Relaxed crystal structures

Hf2Zn (I4/mmm), relaxed in r2SCAN:
{"group": "I4/mmm", "cell": {"a": 3.23, "c": 11.18}, "sites": [["Hf", "4e", 0, 0, 0.3416], ["Zn", "2a", 0, 0, 0]]}

Hf3MoZn2 (Cmmm), relaxed in r2SCAN:
{"group": "Cmmm", "cell": {"a": 4.685, "b": 14.123, "c": 6.527}, "sites": [["Hf", "4k", 0, 0, 0.2473], ["Hf", "8n", 0, 0.3315, 0.2423], ["Mo", "4i", 0, 0.1624, 0], ["Zn", "2b", 0.5, 0, 0], ["Zn", "2c", 0.5, 0, 0.5], ["Zn", "4j", 0, 0.1664, 0.5]]}

Hf3Zn5 (Cmcm), relaxed in r2SCAN:
{"group": "Cmcm", "cell": {"a": 8.736, "b": 6.701, "c": 9.162}, "sites": [["Hf", "4c", 0, 0.1425, 0.25], ["Hf", "8e", 0.2989, 0, 0], ["Zn", "4c", 0, 0.5408, 0.25], ["Zn", "8f", 0, 0.1785, 0.5485], ["Zn", "8g", 0.2113, 0.8002, 0.25]]}

Hf4TcZn3 (P4/mmm), relaxed in r2SCAN:
{"group": "P4/mmm", "cell": {"a": 3.296, "c": 12.951}, "sites": [["Hf", "2g", 0, 0, 0.119], ["Hf", "2g", 0, 0, 0.3739], ["Tc", "1c", 0.5, 0.5, 0], ["Zn", "1d", 0.5, 0.5, 0.5], ["Zn", "2h", 0.5, 0.5, 0.2486]]}

Hf6Zn7 (R-3m), relaxed in r2SCAN:
{"group": "R-3m", "cell": {"a": 5.198, "c": 28.745}, "sites": [["Hf", "6c", 0, 0, 0.1657], ["Hf", "6c", 0, 0, 0.3491], ["Hf", "6c", 0, 0, 0.4528], ["Zn", "3a", 0, 0, 0], ["Zn", "18h", 0.1645, 0.8355, 0.7406]]}

Hf2TcZn (Fm-3m), relaxed in r2SCAN:
{"group": "Fm-3m", "cell": {"a": 6.546}, "sites": [["Hf", "8c", 0.25, 0.25, 0.25], ["Tc", "4a", 0, 0, 0], ["Zn", "4b", 0.5, 0.5, 0.5]]}

Hf2ZnB2 (Cmmm), relaxed in r2SCAN:
{"group": "Cmmm", "cell": {"a": 3.143, "b": 12.055, "c": 3.427}, "sites": [["Hf", "4i", 0, 0.1386, 0], ["Zn", "2c", 0.5, 0, 0.5], ["B", "4j", 0, 0.2844, 0.5]]}
